Relaxed structures: Im-3m W(111) on C2/c CaGa4O7(20-1)

4 cells of W(111) on 1 of CaGa4O7(20-1), with [10-1] along [112]; the film is strained by +2.1% and −3.7% in the plane and +0.9% along its normal. The learned potential PET-MAD placed the film on the substrate, for up to three pairs of terminations. DFT then relaxed up to 6 Å on each side of the interface, with the rest of the substrate held and the rest of the film rigid, and the same atoms of each slab alone.

The interface (Ca8Ga32O56W52), relaxed in r2SCAN+rVV10:
148
Lattice="8.7373 0 0 3.9803 7.7781 0 0 0 44.8" pbc="T T F"
O 6.101 6.175 6.814
Ga 5.01 7.259 7.744
Ga 7.327 5.466 7.838
O 1.759 1.065 8.142
O 3.518 6.624 8.397
O 8.73 6.382 8.5
Ca 4.213 1.067 8.654
O 7.612 4.022 8.867
O 6.398 1.181 9.229
O 4.654 3.27 9.163
Ga 6.324 2.954 9.733
Ga 11.44 7.605 9.682
Ga 1.407 1.774 9.832
Ga 9.122 5.041 9.79
O 10.174 3.579 10.035
O 3.013 1.187 10.533
O 8.843 0.708 10.681
O 10.704 6.246 10.732
Ca 3.535 4.3 10.754
O 8.194 5.685 11.292
O 6.593 3.268 11.529
O 5.104 5.804 11.695
Ga 6.691 4.994 12.136
Ga 9.568 6.567 12.182
Ga 4.606 7.477 12.165
Ga 3.527 1.27 12.254
O 5.104 0.454 12.65
O 3.704 3.01 12.799
O 2.007 0.548 13.083
Ca 6.734 1.923 13.348
O 11.938 7.701 13.348
O 10.111 5.505 13.613
O 7.184 5.096 13.896
O 8.788 2.699 14.089
Ga 1.27 1.45 14.546
Ga 8.817 4.474 14.506
Ga 11.509 6.366 14.535
Ga 3.963 3.342 14.576
O 3.992 5.117 14.992
O 5.595 2.72 15.185
O 2.668 2.311 15.469
O 0.842 0.115 15.733
Ca 6.045 5.893 15.733
O 10.772 7.268 15.998
O 9.075 4.848 16.282
O 7.672 7.367 16.475
Ga 8.195 0.341 16.921
Ga 3.135 1.245 16.932
Ga 9.265 6.585 16.891
Ga 6.046 2.779 16.961
O 7.639 1.997 17.378
O 6.236 4.516 17.571
O 4.538 2.096 17.855
O 1.751 1.471 18.119
Ca 9.265 3.471 18.119
O 3.905 7.053 18.384
O 9.715 6.644 18.667
O 2.582 4.247 18.861
Ga 1.322 0.136 19.306
Ga 3.802 2.998 19.317
Ga 6.494 4.89 19.347
Ga 11.348 6.022 19.277
O 6.523 6.665 19.763
O 8.127 4.268 19.957
O 5.199 3.859 20.24
O 3.373 1.663 20.505
Ca 8.576 7.441 20.505
O 9.259 1.082 20.689
O 11.635 6.383 21.034
O 6.217 1.2 21.159
Ga 7.766 0.361 21.567
Ga 1.923 1.929 21.582
Ga 5.651 2.829 21.723
Ga 8.514 4.299 21.78
O 10.129 3.534 22.164
O 8.961 6.016 22.313
O 4.242 3.132 22.844
O 7.029 3.602 22.762
O 2.383 0.78 22.963
Ca 2.952 5.08 22.963
O 8.213 0.235 23.335
O 5.065 5.659 23.615
Ga 5.131 7.454 23.806
Ga 3.704 1.739 23.887
O 5.076 0.611 23.999
Ga 8.993 6.586 24.05
Ga 6.244 4.46 24.308
O 7.748 5.467 24.822
Ca 6.978 1.15 25.031
O 10.509 6.464 25.2
O 3.109 2.6 25.36
O 8.824 2.418 25.5
O 5.775 7.742 25.494
O 5.766 3.415 25.814
Ga 1.787 1.712 26.362
Ga 8.206 5.492 26.642
W 4.134 2.848 27.172
W 10.514 6.622 27.185
W 8.413 2.821 27.305
W 5.932 6.841 27.259
W 6.183 4.161 28.031
W 4.219 0.235 28.078
W 10.545 4.139 28.148
W 8.52 0.235 28.217
W 1.954 1.55 29.013
W 6.31 1.548 28.972
W 3.965 5.408 28.96
W 8.302 5.437 29.14
W 4.08 2.837 29.899
W 8.406 2.852 30.001
W 6.051 6.713 29.958
W 10.421 6.723 29.974
W 4.192 0.265 30.839
W 8.559 0.239 30.877
W 6.165 4.128 30.875
W 10.571 4.133 30.853
W 1.947 1.545 31.763
W 6.301 1.538 31.765
W 3.931 5.426 31.76
W 8.293 5.433 31.79
W 4.059 2.837 32.699
W 8.428 2.837 32.699
W 6.049 6.726 32.699
W 10.418 6.726 32.699
W 4.19 0.243 33.624
W 8.558 0.243 33.624
W 6.18 4.132 33.624
W 10.549 4.132 33.624
W 1.942 1.539 34.544
W 6.31 1.539 34.544
W 3.932 5.428 34.544
W 8.3 5.428 34.544
W 4.068 2.838 35.465
W 8.436 2.838 35.465
W 6.058 6.727 35.465
W 10.427 6.727 35.465
W 4.201 0.245 36.435
W 8.57 0.245 36.435
W 6.191 4.134 36.435
W 10.56 4.134 36.435
W 1.949 1.539 37.238
W 6.318 1.539 37.238
W 3.939 5.428 37.238
W 8.308 5.428 37.238
W 4.096 2.854 37.975
W 8.464 2.854 37.975
W 6.086 6.743 37.975
W 10.454 6.743 37.975

The strained slab of Im-3m W(111) alone (W52), relaxed in r2SCAN+rVV10:
52
Lattice="8.7373 0 0 3.9803 7.7781 0 0 0 24" pbc="T T F"
W 4.031 2.833 6.731
W 8.399 2.833 6.731
W 6.021 6.722 6.731
W 10.39 6.722 6.731
W 4.173 0.248 7.46
W 8.542 0.248 7.46
W 6.164 4.137 7.46
W 10.532 4.137 7.46
W 1.933 1.55 8.202
W 6.301 1.55 8.202
W 3.923 5.439 8.202
W 8.291 5.439 8.202
W 4.047 2.843 9.235
W 8.416 2.843 9.235
W 6.037 6.732 9.235
W 10.406 6.732 9.235
W 4.189 0.258 10.126
W 8.557 0.258 10.126
W 6.179 4.147 10.126
W 10.548 4.147 10.126
W 1.939 1.554 11.059
W 6.308 1.554 11.059
W 3.929 5.442 11.059
W 8.298 5.442 11.059
W 4.059 2.85 11.997
W 8.428 2.85 11.997
W 6.049 6.739 11.997
W 10.418 6.739 11.997
W 4.19 0.257 12.922
W 8.558 0.257 12.922
W 6.18 4.146 12.922
W 10.548 4.146 12.922
W 1.941 1.552 13.842
W 6.31 1.552 13.842
W 3.932 5.441 13.842
W 8.3 5.441 13.842
W 4.068 2.852 14.763
W 8.436 2.852 14.763
W 6.058 6.741 14.763
W 10.426 6.741 14.763
W 4.201 0.259 15.734
W 8.569 0.259 15.734
W 6.191 4.147 15.734
W 10.56 4.147 15.734
W 1.949 1.553 16.536
W 6.317 1.553 16.536
W 3.939 5.442 16.536
W 8.308 5.442 16.536
W 4.096 2.868 17.273
W 8.464 2.868 17.273
W 6.086 6.757 17.273
W 10.454 6.757 17.273
